Relaxed structures: amorphous Si0.7Er0.3O1.59N0.18 on GaN

The learned potential PET-MAD made the insulator by melting and quenching. DFT then relaxed each cell, the stacks only partly.

A periodic stack with two interfaces, and hydrogen caps where the channel is cut (Er13Ga120H18N129O75Si30), relaxed in r2SCAN:
385
Lattice="9.5674 5.5237 0 -9.5674 5.5237 0 0 0 47.1264" pbc="T T T"
Ga -4.753 2.793 0.045
Ga -6.342 5.563 0.045
Ga 6.42 5.563 0.003
Ga 0.037 0.062 0.092
Ga -1.556 2.8 0.134
Ga -1.599 8.32 0.111
Ga 1.626 8.336 0.135
N 4.805 4.612 0.52
N 1.567 4.659 0.536
N 0.069 1.91 0.646
N 3.191 1.893 0.622
N -1.577 4.648 0.629
N -3.176 1.856 0.671
N -4.747 4.617 0.669
N 7.995 4.644 0.676
N -7.948 4.664 0.666
N -3.197 7.37 0.675
N 0.021 7.415 0.658
N 3.222 7.397 0.709
Ga 1.583 4.603 2.518
Ga 4.784 4.598 2.546
Ga 0.025 1.859 2.584
Ga 3.182 1.859 2.558
Ga -7.967 4.615 2.616
Ga -4.776 4.606 2.6
Ga -1.592 4.619 2.584
Ga 7.975 4.609 2.615
Ga -3.202 7.361 2.598
Ga 0.003 7.361 2.601
Ga 3.198 7.364 2.621
Ga 6.375 7.365 2.612
N 0 0 3.237
N -4.784 2.762 3.237
N -1.595 2.762 3.237
N 1.595 2.762 3.237
N 4.784 2.762 3.237
N -6.378 5.524 3.237
N -3.189 5.524 3.237
N 0 5.524 3.237
N 3.189 5.524 3.237
N 6.378 5.524 3.237
N -1.595 8.286 3.237
N 1.595 8.286 3.237
Ga 0 0 5.194
Ga -4.784 2.762 5.194
Ga -1.595 2.762 5.194
Ga 1.595 2.762 5.194
Ga 4.784 2.762 5.194
Ga -6.378 5.524 5.194
Ga -3.189 5.524 5.194
Ga 0 5.524 5.194
Ga 3.189 5.524 5.194
Ga 6.378 5.524 5.194
Ga -1.595 8.286 5.194
Ga 1.595 8.286 5.194
N -3.189 1.841 5.835
N 0 1.841 5.835
N 3.189 1.841 5.835
N -7.973 4.603 5.835
N -4.784 4.603 5.835
N -1.595 4.603 5.835
N 1.595 4.603 5.835
N 4.784 4.603 5.835
N 7.973 4.603 5.835
N -3.189 7.365 5.835
N 0 7.365 5.835
N 3.189 7.365 5.835
Ga -3.189 1.841 7.792
Ga 0 1.841 7.792
Ga 3.189 1.841 7.792
Ga -7.973 4.603 7.792
Ga -4.784 4.603 7.792
Ga -1.595 4.603 7.792
Ga 1.595 4.603 7.792
Ga 4.784 4.603 7.792
Ga 7.973 4.603 7.792
Ga -3.189 7.365 7.792
Ga 0 7.365 7.792
Ga 3.189 7.365 7.792
N 0 0 8.432
N -4.784 2.762 8.432
N -1.595 2.762 8.432
N 1.595 2.762 8.432
N 4.784 2.762 8.432
N -6.378 5.524 8.432
N -3.189 5.524 8.432
N 0 5.524 8.432
N 3.189 5.524 8.432
N 6.378 5.524 8.432
N -1.595 8.286 8.432
N 1.595 8.286 8.432
Ga 0 0 10.389
Ga -4.784 2.762 10.389
Ga -1.595 2.762 10.389
Ga 1.595 2.762 10.389
Ga 4.784 2.762 10.389
Ga -6.378 5.524 10.389
Ga -3.189 5.524 10.389
Ga 0 5.524 10.389
Ga 3.189 5.524 10.389
Ga 6.378 5.524 10.389
Ga -1.595 8.286 10.389
Ga 1.595 8.286 10.389
N -3.189 1.841 11.029
N 0 1.841 11.029
N 3.189 1.841 11.029
N -7.973 4.603 11.029
N -4.784 4.603 11.029
N -1.595 4.603 11.029
N 1.595 4.603 11.029
N 4.784 4.603 11.029
N 7.973 4.603 11.029
N -3.189 7.365 11.029
N 0 7.365 11.029
N 3.189 7.365 11.029
H -3.189 1.841 12.049
H 0 1.841 12.049
H 3.189 1.841 12.049
H -7.973 4.603 12.049
H -1.595 4.603 12.049
H 4.784 4.603 12.049
H -3.189 7.365 12.049
H 0 7.365 12.049
H 3.189 7.365 12.049
H -3.189 1.841 16.009
H 0 1.841 16.009
H 3.189 1.841 16.009
H -7.973 4.603 16.009
H -1.595 4.603 16.009
H 4.784 4.603 16.009
H -3.189 7.365 16.009
H 0 7.365 16.009
H 3.189 7.365 16.009
N -3.189 1.841 17.029
N 0 1.841 17.029
N 3.189 1.841 17.029
N -7.973 4.603 17.029
N -4.784 4.603 17.029
N -1.595 4.603 17.029
N 1.595 4.603 17.029
N 4.784 4.603 17.029
N 7.973 4.603 17.029
N -3.189 7.365 17.029
N 0 7.365 17.029
N 3.189 7.365 17.029
Ga 0 0 17.669
Ga -4.784 2.762 17.669
Ga -1.595 2.762 17.669
Ga 1.595 2.762 17.669
Ga 4.784 2.762 17.669
Ga -6.378 5.524 17.669
Ga -3.189 5.524 17.669
Ga 0 5.524 17.669
Ga 3.189 5.524 17.669
Ga 6.378 5.524 17.669
Ga -1.595 8.286 17.669
Ga 1.595 8.286 17.669
N 0 0 19.626
N -4.784 2.762 19.626
N -1.595 2.762 19.626
N 1.595 2.762 19.626
N 4.784 2.762 19.626
N -6.378 5.524 19.626
N -3.189 5.524 19.626
N 0 5.524 19.626
N 3.189 5.524 19.626
N 6.378 5.524 19.626
N -1.595 8.286 19.626
N 1.595 8.286 19.626
Ga -3.189 1.841 20.266
Ga 0 1.841 20.266
Ga 3.189 1.841 20.266
Ga -7.973 4.603 20.266
Ga -4.784 4.603 20.266
Ga -1.595 4.603 20.266
Ga 1.595 4.603 20.266
Ga 4.784 4.603 20.266
Ga 7.973 4.603 20.266
Ga -3.189 7.365 20.266
Ga 0 7.365 20.266
Ga 3.189 7.365 20.266
N -3.189 1.841 22.223
N 0 1.841 22.223
N 3.189 1.841 22.223
N -7.973 4.603 22.223
N -4.784 4.603 22.223
N -1.595 4.603 22.223
N 1.595 4.603 22.223
N 4.784 4.603 22.223
N 7.973 4.603 22.223
N -3.189 7.365 22.223
N 0 7.365 22.223
N 3.189 7.365 22.223
Ga 0 0 22.863
Ga -4.784 2.762 22.863
Ga -1.595 2.762 22.863
Ga 1.595 2.762 22.863
Ga 4.784 2.762 22.863
Ga -6.378 5.524 22.863
Ga -3.189 5.524 22.863
Ga 0 5.524 22.863
Ga 3.189 5.524 22.863
Ga 6.378 5.524 22.863
Ga -1.595 8.286 22.863
Ga 1.595 8.286 22.863
N 0 0 24.82
N -4.784 2.762 24.82
N -1.595 2.762 24.82
N 1.595 2.762 24.82
N 4.784 2.762 24.82
N -6.378 5.524 24.82
N -3.189 5.524 24.82
N 0 5.524 24.82
N 3.189 5.524 24.82
N 6.378 5.524 24.82
N -1.595 8.286 24.82
N 1.595 8.286 24.82
Ga -0.001 1.844 25.441
Ga -4.805 4.622 25.44
Ga -1.592 4.605 25.417
Ga -1.598 10.115 25.436
Ga -3.171 1.831 25.455
Ga 1.583 4.601 25.477
Ga 4.779 4.595 25.507
Ga -6.376 7.348 25.484
Ga 3.158 7.343 25.492
Ga -3.179 7.379 25.468
Ga -0.002 7.375 25.484
Ga 1.605 10.107 25.483
N -1.624 4.586 27.315
N -0.028 1.824 27.396
N -4.861 4.588 27.407
N -6.399 7.297 27.415
N -3.154 7.362 27.41
N -0.011 7.352 27.406
N 1.576 10.035 27.404
N -1.613 10.11 27.355
N 1.523 4.565 27.462
N 4.77 4.563 27.475
N 3.175 7.275 27.529
N 6.388 7.347 27.476
Ga 4.762 8.265 27.769
Ga -3.227 5.508 27.927
Ga 0 10.998 27.881
Ga 1.576 2.694 27.981
Ga -0.086 5.531 27.991
Ga -1.577 2.794 28.069
Ga 6.384 5.467 28.073
Ga -4.758 8.189 28.095
Ga -1.573 8.3 28.123
Ga 3.14 5.395 28.193
Ga -6.45 5.447 28.261
Ga 1.555 8.241 28.276
O -3.226 5.242 29.705
O -0.082 0.164 29.793
O -1.377 3.262 29.833
O 2.944 4.702 29.929
O 6.787 5.396 29.873
O -0.668 5.814 29.857
N -4.999 7.973 29.907
O 1.721 2.315 29.959
N -1.216 8.611 29.997
N -6.905 5.18 30.056
N 1.454 7.788 30.083
Si -1.888 4.686 30.395
Si 3.138 3.203 30.474
Si 8.147 4.73 30.467
Si -8.12 6.188 30.496
Si -0.109 7.356 30.585
Si -4.658 7.529 31.526
Er 2.528 8.768 31.843
O 3.494 2.823 32.022
O -4.811 3.357 32.036
O -2.348 4.59 31.959
O 8.275 5.21 32.002
O -4.746 5.984 31.984
O 1.087 0.699 32.064
O -0.182 6.86 32.09
O -3.3 8.125 32.155
Si -3.945 4.665 32.463
Er 4.98 6.402 32.777
O 2.903 6.812 32.788
Si -0.346 0.732 32.887
O -0.972 2.153 33.108
O 5.651 4.596 33.648
Si -3.109 8.745 33.672
O 1.121 8.726 33.667
Er 0.958 6.407 33.755
O -1.522 8.849 34.005
O -3.689 4.854 34.083
O 9.493 5.505 34.302
O 5.782 7.577 34.255
O 1.248 4.423 34.512
Si -0.099 9.42 34.469
Er -1.632 3.502 34.613
O -3.584 7.526 34.678
O -1.424 5.744 34.796
Si -2.996 6.065 35.048
O 2.026 2.009 35.676
Si 1.389 3.528 35.834
Si 5.402 7.557 35.823
O 3.861 8.125 36.146
O 0.039 9.056 36.063
O -0.165 3.178 36.256
O -6.627 5.1 36.319
O 5.508 5.987 36.264
N -2.948 2.978 36.507
O -3.482 5.656 36.556
Si -7.41 6.427 36.839
O 2.34 4.297 36.942
Si -6.16 3.785 37.205
O -8.931 5.791 37.332
O 6.569 3.839 37.549
Si -3.48 4.277 37.463
Si 0.456 9.692 37.474
Si 5.935 5.368 37.69
Er -1.111 2.258 38.01
O 1.898 9.007 37.972
O -6.747 7.067 38.145
N -4.938 4.033 38.322
Si 2.827 4.96 38.344
O -2.093 4.347 38.456
O 4.485 5.309 38.499
O 7 6.23 38.506
O -1.841 7.005 38.551
O 1.921 6.206 38.708
Si -2.186 8.59 38.733
O -0.563 9.176 38.669
O 0.62 2.626 39.076
Si 2.151 2.337 39.454
O 2.94 3.81 39.533
Si -1.996 5.641 39.457
Er 1.198 7.793 39.912
O -3.008 8.739 40.11
O -3.396 5.593 40.229
O -0.63 5.604 40.345
Er -5.388 4.001 40.712
N 2.558 1.485 40.826
O 3.223 7.427 40.752
Er 4.934 4.799 40.85
O -0.219 0.532 41.027
N 1.838 9.718 41.312
Si -8.105 5.864 41.396
Er -3.721 7.099 41.677
Si -0.001 5.12 41.841
O 6.691 5.417 41.888
O 1.027 6.534 41.91
O 0.968 3.885 41.99
O -4.047 3.393 42.126
Si 2.696 6.693 42.111
Si 8.25 5.721 42.159
O 3.426 5.318 42.333
O 4.925 3.333 42.407
O -1.308 4.968 42.772
O -8.092 6.251 43.031
Er 2.479 2.81 43.051
O -5.014 6.209 43.098
O -0.883 9.969 43.103
O -2.25 7.374 43.214
O -1.438 1.47 43.256
O 2.888 7.794 43.308
Er -2.738 3.647 43.64
Er 1.271 9.783 43.651
Er 6.537 3.864 43.83
Si -4.782 6.342 44.677
Si -1.836 6.703 44.671
Si -1.382 1.039 44.836
Si 3.26 7.575 44.883
O 1.9 2.949 45.097
N -3.205 5.665 45.138
O 6.85 5.636 45.245
O -0.498 5.986 45.241
O -4.657 7.955 45.17
O 3.186 6.034 45.316
O 4.693 8.247 45.292
O -0.075 0.227 45.362
O -1.648 2.538 45.428
O -6.044 5.594 45.369
O -1.828 8.219 45.413
O 1.975 8.481 45.44
Ga 1.646 2.816 46.86
Ga -0.024 5.607 47.004
Ga -3.177 5.531 47.094
Ga 3.176 5.571 47.091
Ga -4.778 8.259 47.055

A periodic stack with two interfaces, and hydrogen caps where the channel is cut (Er13Ga120H18N129O75Si30), relaxed in r2SCAN:
385
Lattice="9.5674 5.5237 0 -9.5674 5.5237 0 0 0 46.5856" pbc="T T T"
Ga -4.776 2.869 0.05
Ga -1.562 8.352 -0.004
Ga 0 0.071 0.068
Ga -1.591 2.812 0.086
Ga -3.122 5.624 0.148
Ga 6.415 5.569 0.087
Ga -6.379 5.59 0.284
N 3.195 1.917 0.591
N -7.974 4.654 0.617
N 1.653 4.654 0.553
N 4.792 4.684 0.621
N 0.004 7.421 0.634
N 3.203 7.449 0.602
N -3.235 7.513 0.555
N -3.212 1.895 0.665
N 0.004 1.879 0.725
N -1.548 4.644 0.702
N -4.771 4.698 0.698
N 8.005 4.651 0.694
Ga 1.602 4.617 2.528
Ga -3.19 1.846 2.606
Ga 0.002 1.847 2.624
Ga 3.192 1.876 2.589
Ga -4.774 4.605 2.65
Ga -1.572 4.606 2.613
Ga 4.777 4.612 2.563
Ga -3.2 7.406 2.551
Ga 0.001 7.367 2.559
Ga 3.184 7.368 2.555
Ga -1.591 10.128 2.618
Ga 1.579 10.116 2.603
N 0 0 3.237
N -4.784 2.762 3.237
N -1.595 2.762 3.237
N 1.595 2.762 3.237
N 4.784 2.762 3.237
N -6.378 5.524 3.237
N -3.189 5.524 3.237
N 0 5.524 3.237
N 3.189 5.524 3.237
N 6.378 5.524 3.237
N -1.595 8.286 3.237
N 1.595 8.286 3.237
Ga 0 0 5.194
Ga -4.784 2.762 5.194
Ga -1.595 2.762 5.194
Ga 1.595 2.762 5.194
Ga 4.784 2.762 5.194
Ga -6.378 5.524 5.194
Ga -3.189 5.524 5.194
Ga 0 5.524 5.194
Ga 3.189 5.524 5.194
Ga 6.378 5.524 5.194
Ga -1.595 8.286 5.194
Ga 1.595 8.286 5.194
N -3.189 1.841 5.835
N 0 1.841 5.835
N 3.189 1.841 5.835
N -7.973 4.603 5.835
N -4.784 4.603 5.835
N -1.595 4.603 5.835
N 1.595 4.603 5.835
N 4.784 4.603 5.835
N 7.973 4.603 5.835
N -3.189 7.365 5.835
N 0 7.365 5.835
N 3.189 7.365 5.835
Ga -3.189 1.841 7.791
Ga 0 1.841 7.791
Ga 3.189 1.841 7.791
Ga -7.973 4.603 7.791
Ga -4.784 4.603 7.791
Ga -1.595 4.603 7.791
Ga 1.595 4.603 7.791
Ga 4.784 4.603 7.791
Ga 7.973 4.603 7.791
Ga -3.189 7.365 7.791
Ga 0 7.365 7.791
Ga 3.189 7.365 7.791
N 0 0 8.432
N -4.784 2.762 8.432
N -1.595 2.762 8.432
N 1.595 2.762 8.432
N 4.784 2.762 8.432
N -6.378 5.524 8.432
N -3.189 5.524 8.432
N 0 5.524 8.432
N 3.189 5.524 8.432
N 6.378 5.524 8.432
N -1.595 8.286 8.432
N 1.595 8.286 8.432
Ga 0 0 10.389
Ga -4.784 2.762 10.389
Ga -1.595 2.762 10.389
Ga 1.595 2.762 10.389
Ga 4.784 2.762 10.389
Ga -6.378 5.524 10.389
Ga -3.189 5.524 10.389
Ga 0 5.524 10.389
Ga 3.189 5.524 10.389
Ga 6.378 5.524 10.389
Ga -1.595 8.286 10.389
Ga 1.595 8.286 10.389
N -3.189 1.841 11.029
N 0 1.841 11.029
N 3.189 1.841 11.029
N -7.973 4.603 11.029
N -4.784 4.603 11.029
N -1.595 4.603 11.029
N 1.595 4.603 11.029
N 4.784 4.603 11.029
N 7.973 4.603 11.029
N -3.189 7.365 11.029
N 0 7.365 11.029
N 3.189 7.365 11.029
H -3.189 1.841 12.049
H 0 1.841 12.049
H 3.189 1.841 12.049
H -7.973 4.603 12.049
H -1.595 4.603 12.049
H 4.784 4.603 12.049
H -3.189 7.365 12.049
H 0 7.365 12.049
H 3.189 7.365 12.049
H -3.189 1.841 16.009
H 0 1.841 16.009
H 3.189 1.841 16.009
H -7.973 4.603 16.009
H -1.595 4.603 16.009
H 4.784 4.603 16.009
H -3.189 7.365 16.009
H 0 7.365 16.009
H 3.189 7.365 16.009
N -3.189 1.841 17.029
N 0 1.841 17.029
N 3.189 1.841 17.029
N -7.973 4.603 17.029
N -4.784 4.603 17.029
N -1.595 4.603 17.029
N 1.595 4.603 17.029
N 4.784 4.603 17.029
N 7.973 4.603 17.029
N -3.189 7.365 17.029
N 0 7.365 17.029
N 3.189 7.365 17.029
Ga 0 0 17.669
Ga -4.784 2.762 17.669
Ga -1.595 2.762 17.669
Ga 1.595 2.762 17.669
Ga 4.784 2.762 17.669
Ga -6.378 5.524 17.669
Ga -3.189 5.524 17.669
Ga 0 5.524 17.669
Ga 3.189 5.524 17.669
Ga 6.378 5.524 17.669
Ga -1.595 8.286 17.669
Ga 1.595 8.286 17.669
N 0 0 19.626
N -4.784 2.762 19.626
N -1.595 2.762 19.626
N 1.595 2.762 19.626
N 4.784 2.762 19.626
N -6.378 5.524 19.626
N -3.189 5.524 19.626
N 0 5.524 19.626
N 3.189 5.524 19.626
N 6.378 5.524 19.626
N -1.595 8.286 19.626
N 1.595 8.286 19.626
Ga -3.189 1.841 20.266
Ga 0 1.841 20.266
Ga 3.189 1.841 20.266
Ga -7.973 4.603 20.266
Ga -4.784 4.603 20.266
Ga -1.595 4.603 20.266
Ga 1.595 4.603 20.266
Ga 4.784 4.603 20.266
Ga 7.973 4.603 20.266
Ga -3.189 7.365 20.266
Ga 0 7.365 20.266
Ga 3.189 7.365 20.266
N -3.189 1.841 22.223
N 0 1.841 22.223
N 3.189 1.841 22.223
N -7.973 4.603 22.223
N -4.784 4.603 22.223
N -1.595 4.603 22.223
N 1.595 4.603 22.223
N 4.784 4.603 22.223
N 7.973 4.603 22.223
N -3.189 7.365 22.223
N 0 7.365 22.223
N 3.189 7.365 22.223
Ga 0 0 22.863
Ga -4.784 2.762 22.863
Ga -1.595 2.762 22.863
Ga 1.595 2.762 22.863
Ga 4.784 2.762 22.863
Ga -6.378 5.524 22.863
Ga -3.189 5.524 22.863
Ga 0 5.524 22.863
Ga 3.189 5.524 22.863
Ga 6.378 5.524 22.863
Ga -1.595 8.286 22.863
Ga 1.595 8.286 22.863
N 0 0 24.82
N -4.784 2.762 24.82
N -1.595 2.762 24.82
N 1.595 2.762 24.82
N 4.784 2.762 24.82
N -6.378 5.524 24.82
N -3.189 5.524 24.82
N 0 5.524 24.82
N 3.189 5.524 24.82
N 6.378 5.524 24.82
N -1.595 8.286 24.82
N 1.595 8.286 24.82
Ga 7.969 4.603 25.443
Ga -3.189 7.353 25.422
Ga 3.196 7.362 25.447
Ga 1.587 10.124 25.438
Ga -3.188 1.848 25.505
Ga 0.008 1.836 25.501
Ga -4.776 4.597 25.488
Ga -1.592 4.601 25.476
Ga 1.583 4.578 25.483
Ga 4.783 4.603 25.465
Ga -6.388 7.352 25.457
Ga 0.001 7.355 25.46
N -4.733 4.548 27.448
N 1.56 4.487 27.429
N -1.584 4.577 27.415
N 4.774 4.569 27.448
N -6.363 7.278 27.374
N -3.177 7.315 27.351
N -0.017 7.316 27.441
N 3.191 7.316 27.382
N -1.644 10.079 27.396
N 1.537 10.06 27.356
N 0.013 1.756 27.46
N 6.378 7.342 27.497
Ga -4.793 8.208 27.934
Ga 3.142 5.459 28.001
Ga -1.621 8.235 27.952
Ga 1.593 8.239 27.968
Ga -0.032 10.956 28.019
Ga -1.547 2.736 28.144
Ga -6.386 5.448 28.075
Ga -0.007 5.442 28.098
Ga -3.152 5.493 28.053
Ga 6.358 5.502 28.07
Ga 4.765 8.236 28.123
Ga 1.628 2.632 28.191
N -6.642 4.881 29.779
O 2.842 5.368 29.812
O -4.554 8.002 29.756
O 2.034 2.138 29.902
O -1.247 3.007 29.869
O 0.168 5.723 29.945
O -2.828 5.883 29.904
O 1.807 7.835 29.889
O -1.984 8.426 29.94
O -0.299 10.533 29.911
O 6.608 5.431 29.964
O 4.422 8.029 29.996
Si 3.103 8.916 30.419
Si 1.622 6.214 30.461
Si -3.262 7.338 30.542
Si -1.733 10.012 30.511
Er -8.095 6 31.119
Er -1.698 4.273 31.398
Er 3.594 3.004 31.451
Er 5.701 6.743 31.851
O -3.198 3.122 31.983
O 2.676 9.145 31.97
O 1.666 3.557 32.149
O 1.733 6.29 32.056
N -3.643 7.376 32.113
O -1.804 9.958 32.094
O 4.131 4.984 32.16
O 0.167 1.33 32.62
O -6.637 6.639 32.643
Si 2.982 5.742 33.014
Si 0.727 2.734 33.138
O 3.804 7.196 33.217
O -0.489 3.763 33.495
Si 3.095 8.655 33.476
Si 7.513 4.651 33.737
N 6.613 6.083 33.82
Si -3.776 7.558 33.757
O 4.285 2.707 34.047
O -5.225 4.018 33.975
Si -6.526 7.166 34.181
O -2.686 8.675 34.273
O 2.494 5.198 34.401
O 1.795 8.749 34.386
O -0.631 9.914 34.467
O 1.626 2.437 34.552
O -1.229 5.876 34.636
O -3.825 6.192 34.709
O -2.556 3.385 34.871
Si -1.193 4.3 34.928
Si -2.783 1.745 35.038
Si -4.927 5.04 35.173
Er -0.41 7.723 35.271
N -6.316 6.037 35.429
Er -8.467 5.088 35.535
O -1.32 1.276 35.643
O 5.546 7.241 36.131
Er 1.78 4.449 36.19
O -0.308 4.009 36.273
O -4.671 4.234 36.586
O 1.002 6.477 36.583
O 0.751 8.992 36.807
O -1.795 7.82 37.085
O 3.145 7.875 37.12
Si -1.233 0.92 37.21
O 5.312 3.423 37.168
Si 4.732 8.188 37.199
O 0.401 0.712 37.35
O 7.608 4.982 37.375
Si 1.567 7.744 37.442
O 2.178 2.721 37.498
Er -5.331 7.017 37.493
Si -2.752 9.146 37.598
N -1.807 2.13 38.129
O -3.52 6.202 38.286
Si 1.498 1.508 38.386
Si -2.203 7.009 38.545
N -6.838 5.965 38.697
N 5.097 7.771 38.848
Er -0.523 3.847 38.936
O 1.181 7.582 38.988
O -0.994 6.157 39.201
O -2.541 8.542 39.193
Si -2.882 1.867 39.361
O 0.557 2.069 39.574
N 1.184 4.953 40.003
Si 0.519 6.519 40.041
O 3.214 9.172 40.076
O 3.946 4.1 40.206
Si -7.014 5.121 40.169
O 6.911 5.992 40.166
Si 4.053 7.831 40.296
O -2.186 3.151 40.36
O 1.029 10.449 40.614
O 3.145 6.55 40.671
Si 2.713 4.94 40.809
Er -0.549 0.613 41.017
Er 5.885 3.997 41.027
O -3.746 5.185 40.978
O -6.234 6.059 41.264
Si -3.314 3.711 41.439
O 0.155 7.162 41.44
N 5.146 7.989 41.577
Si -4.745 6.19 41.844
O -4.072 7.625 41.861
O 2.608 4.581 42.477
O 7.928 4.74 42.527
O -0.34 1.865 42.634
O 5.09 5.033 42.757
O -2.758 3.804 42.976
O -4.866 5.432 43.311
Er 5.58 7.005 43.519
Si 3.782 4.581 43.626
Er 0.192 7.401 43.555
Si -3.745 4.553 44.053
Si 7.986 4.718 44.117
Si -0.188 1.869 44.191
O 3.689 5.922 44.646
O 4.018 3.343 44.675
O 0.085 5.734 44.72
O 9.273 5.683 44.717
O 1.596 8.448 44.672
O -1.378 8.729 44.719
O 1.202 2.353 44.815
O -4.455 3.249 44.824
O 6.697 5.452 44.824
O -1.533 2.461 44.888
O -2.916 5.533 44.967
Ga 4.696 2.921 46.377
Ga 1.598 8.322 46.436
Ga 1.562 2.806 46.531
Ga 0.013 5.57 46.475
Ga 3.234 5.634 46.46
